Relaxed structures: I4/mmm Sr2ZnN2(001) on Pnma SrH2(001)

5 cells of Sr2ZnN2(001) on 3 of SrH2(001), with [010] along [010]; the film is strained by −0.3% and −1.3% in the plane and +0.5% along its normal. The learned potential PET-MAD placed the film on the substrate, for up to three pairs of terminations. DFT then relaxed up to 6 Å on each side of the interface, with the rest of the substrate held and the rest of the film rigid, and the same atoms of each slab alone.

The interface (60 H, 40 N, 70 Sr and 20 Zn atoms), relaxed in r2SCAN+rVV10:
190
Lattice="3.8313 0 0 0 18.957 0 0 0 56" pbc="T T F"
H 0.965 6.107 6.893
H 0.965 12.426 6.893
H 0.965 18.745 6.893
H 2.874 2.343 7.344
Sr 2.876 4.748 7.288
H 2.874 8.662 7.344
Sr 2.876 11.067 7.288
H 2.874 14.981 7.344
Sr 2.876 17.386 7.288
H 0.958 4.014 8.527
H 0.958 10.333 8.527
H 0.958 16.652 8.527
Sr 0.959 1.609 8.682
Sr 0.959 7.928 8.682
Sr 0.959 14.247 8.682
H 2.87 6.146 9.309
H 2.87 12.465 9.309
H 2.87 18.784 9.309
H 2.872 3.001 10.311
H 2.872 9.32 10.311
H 2.872 15.639 10.311
Sr 0.958 4.798 10.784
Sr 0.958 11.117 10.784
Sr 0.958 17.436 10.784
H 0.958 0.925 11.057
H 0.958 7.244 11.057
H 0.958 13.563 11.057
H 2.874 5.398 12.082
H 2.874 11.717 12.082
H 2.874 18.036 12.082
Sr 2.874 1.513 12.384
Sr 2.874 7.832 12.384
Sr 2.874 14.151 12.384
H 0.958 3.328 12.862
H 0.958 9.647 12.862
H 0.958 15.966 12.862
H 0.958 0.169 13.909
H 0.958 6.488 13.909
H 0.958 12.807 13.909
Sr 2.874 4.673 14.387
Sr 2.874 10.992 14.387
Sr 2.874 17.311 14.387
H 2.874 2.239 14.689
H 2.874 8.558 14.689
H 2.874 14.877 14.689
H 0.958 4.08 15.725
H 0.958 10.399 15.725
H 0.958 16.718 15.725
Sr 0.958 1.646 16.027
Sr 0.958 7.965 16.027
Sr 0.958 14.284 16.027
H 2.874 6.15 16.505
H 2.874 12.469 16.505
H 2.874 18.788 16.505
H 2.874 2.991 17.552
H 2.874 9.31 17.552
H 2.874 15.629 17.552
Sr 0.958 4.806 18.03
Sr 0.958 11.125 18.03
Sr 0.958 17.444 18.03
H 0.958 0.921 18.332
H 0.958 7.24 18.332
H 0.958 13.559 18.332
H 2.873 18.043 19.234
H 2.873 5.347 19.407
H 2.873 11.726 19.394
Sr 2.873 1.494 19.606
Sr 2.873 7.8 19.713
Sr 2.873 14.147 19.657
H 0.957 15.946 20.117
H 0.956 3.299 20.169
H 0.957 9.677 20.22
H 0.956 0.015 20.877
H 0.956 6.391 21.137
H 0.956 12.866 21.19
Sr 2.872 17.304 21.439
Sr 2.869 4.489 21.734
Sr 2.872 11.112 21.727
H 2.87 2.057 21.971
H 2.872 8.704 22.047
H 2.872 15.011 21.965
H 0.957 16.99 23.023
Sr 0.955 1.057 23.172
H 0.95 3.559 23.245
Sr 0.956 7.862 23.242
H 0.955 10.364 23.263
Sr 0.957 14.53 23.324
H 2.871 18.729 23.271
H 2.872 6.292 23.434
H 2.873 12.978 23.658
Sr 2.864 17.597 25.391
Sr 2.872 10.214 25.464
Sr 2.879 2.729 25.64
N 0.957 0.675 25.726
N 0.96 8.164 25.756
N 0.958 15.554 25.787
Sr 2.876 6.22 25.859
N 0.959 11.876 26.148
Sr 2.874 13.634 26.052
N 0.964 4.42 26.158
Zn 0.954 0.604 27.575
Zn 0.956 8.221 27.612
Zn 0.955 15.711 27.63
Zn 0.956 4.364 27.935
Zn 0.955 11.841 27.93
N 0.952 0.547 29.419
N 0.952 8.15 29.445
N 0.952 15.728 29.459
N 0.949 4.345 29.733
N 0.952 11.926 29.726
Sr 2.87 17.635 29.694
Sr 2.869 2.44 29.777
Sr 2.868 6.251 29.8
Sr 2.869 10.016 29.786
Sr 2.87 13.825 29.824
Sr 0.953 0.554 32.136
Sr 0.953 4.345 32.136
Sr 0.953 8.137 32.136
Sr 0.953 11.928 32.136
Sr 0.953 15.719 32.136
N 2.868 2.45 32.341
N 2.868 6.241 32.341
N 2.868 10.032 32.341
N 2.868 13.824 32.341
N 2.868 17.615 32.341
Zn 2.868 2.45 34.169
Zn 2.868 6.241 34.169
Zn 2.868 10.032 34.169
Zn 2.868 13.824 34.169
Zn 2.868 17.615 34.169
N 2.868 2.45 35.996
N 2.868 6.241 35.996
N 2.868 10.032 35.996
N 2.868 13.824 35.996
N 2.868 17.615 35.996
Sr 0.953 0.554 36.201
Sr 0.953 4.345 36.201
Sr 0.953 8.137 36.201
Sr 0.953 11.928 36.201
Sr 0.953 15.72 36.201
Sr 2.869 2.45 38.56
Sr 2.869 6.241 38.56
Sr 2.869 10.032 38.56
Sr 2.869 13.824 38.56
Sr 2.869 17.615 38.56
N 0.953 0.554 38.764
N 0.953 4.345 38.764
N 0.953 8.137 38.764
N 0.953 11.928 38.764
N 0.953 15.719 38.764
Zn 0.953 0.554 40.592
Zn 0.953 4.345 40.592
Zn 0.953 8.137 40.592
Zn 0.953 11.928 40.592
Zn 0.953 15.72 40.592
N 0.953 0.554 42.42
N 0.953 4.345 42.42
N 0.953 8.137 42.42
N 0.953 11.928 42.42
N 0.953 15.719 42.42
Sr 2.868 2.45 42.625
Sr 2.868 6.241 42.625
Sr 2.868 10.032 42.625
Sr 2.868 13.824 42.625
Sr 2.868 17.615 42.625
Sr 0.949 0.554 44.978
Sr 0.949 4.345 44.978
Sr 0.949 8.137 44.978
Sr 0.949 11.928 44.978
Sr 0.949 15.719 44.978
N 2.867 2.449 45.165
N 2.867 6.241 45.165
N 2.867 10.032 45.165
N 2.867 13.823 45.165
N 2.867 17.615 45.165
Zn 2.87 2.451 46.989
Zn 2.87 6.242 46.989
Zn 2.87 10.034 46.989
Zn 2.87 13.825 46.989
Zn 2.87 17.617 46.989
N 2.871 2.449 48.809
N 2.871 6.241 48.809
N 2.871 10.032 48.809
N 2.871 13.823 48.809
N 2.871 17.615 48.809
Sr 0.957 0.556 49.111
Sr 0.957 4.347 49.111
Sr 0.957 8.139 49.111
Sr 0.957 11.93 49.111
Sr 0.957 15.721 49.111

The strained slab of I4/mmm Sr2ZnN2(001) alone (40 N, 40 Sr and 20 Zn atoms), relaxed in r2SCAN+rVV10:
100
Lattice="3.8313 0 0 0 18.957 0 0 0 38.4" pbc="T T F"
Sr 2.865 2.449 7.515
Sr 2.865 6.24 7.515
Sr 2.864 10.032 7.515
Sr 2.865 13.823 7.515
Sr 2.866 17.614 7.515
N 0.947 0.553 7.757
N 0.946 4.345 7.757
N 0.946 8.136 7.757
N 0.946 11.927 7.757
N 0.947 15.719 7.757
Zn 0.95 0.551 9.581
Zn 0.95 4.343 9.581
Zn 0.95 8.134 9.581
Zn 0.949 11.926 9.581
Zn 0.95 15.717 9.581
N 0.952 0.549 11.403
N 0.952 4.341 11.403
N 0.952 8.132 11.403
N 0.951 11.924 11.403
N 0.951 15.715 11.403
Sr 2.868 2.445 11.612
Sr 2.867 6.236 11.612
Sr 2.868 10.028 11.612
Sr 2.867 13.819 11.612
Sr 2.868 17.611 11.613
Sr 0.952 0.549 13.954
Sr 0.952 4.34 13.954
Sr 0.952 8.131 13.954
Sr 0.952 11.923 13.954
Sr 0.952 15.714 13.954
N 2.868 2.444 14.158
N 2.868 6.236 14.158
N 2.868 10.027 14.158
N 2.868 13.818 14.158
N 2.868 17.61 14.158
Zn 2.868 2.444 15.986
Zn 2.868 6.236 15.986
Zn 2.868 10.027 15.986
Zn 2.868 13.819 15.986
Zn 2.868 17.61 15.986
N 2.868 2.444 17.814
N 2.868 6.236 17.814
N 2.868 10.027 17.814
N 2.868 13.818 17.814
N 2.868 17.61 17.814
Sr 0.952 0.549 18.019
Sr 0.952 4.34 18.019
Sr 0.952 8.132 18.019
Sr 0.952 11.923 18.019
Sr 0.952 15.714 18.019
Sr 2.868 2.444 20.378
Sr 2.868 6.236 20.378
Sr 2.868 10.027 20.378
Sr 2.868 13.819 20.378
Sr 2.868 17.61 20.378
N 0.952 0.548 20.582
N 0.952 4.34 20.582
N 0.952 8.131 20.582
N 0.952 11.923 20.582
N 0.952 15.714 20.582
Zn 0.952 0.549 22.41
Zn 0.952 4.34 22.41
Zn 0.952 8.132 22.41
Zn 0.952 11.923 22.41
Zn 0.952 15.714 22.41
N 0.952 0.549 24.238
N 0.952 4.34 24.238
N 0.952 8.131 24.238
N 0.952 11.923 24.238
N 0.952 15.714 24.238
Sr 2.868 2.444 24.443
Sr 2.868 6.236 24.443
Sr 2.868 10.027 24.443
Sr 2.868 13.819 24.443
Sr 2.868 17.61 24.443
Sr 0.949 0.548 26.796
Sr 0.949 4.34 26.796
Sr 0.949 8.131 26.796
Sr 0.949 11.923 26.796
Sr 0.949 15.714 26.796
N 2.866 2.444 26.983
N 2.866 6.235 26.983
N 2.866 10.027 26.983
N 2.866 13.818 26.983
N 2.866 17.61 26.983
Zn 2.869 2.446 28.807
Zn 2.869 6.237 28.807
Zn 2.869 10.029 28.807
Zn 2.869 13.82 28.807
Zn 2.869 17.611 28.807
N 2.871 2.444 30.627
N 2.871 6.235 30.627
N 2.871 10.027 30.627
N 2.871 13.818 30.627
N 2.871 17.61 30.627
Sr 0.957 0.55 30.929
Sr 0.957 4.342 30.929
Sr 0.957 8.133 30.929
Sr 0.957 11.925 30.929
Sr 0.957 15.716 30.929
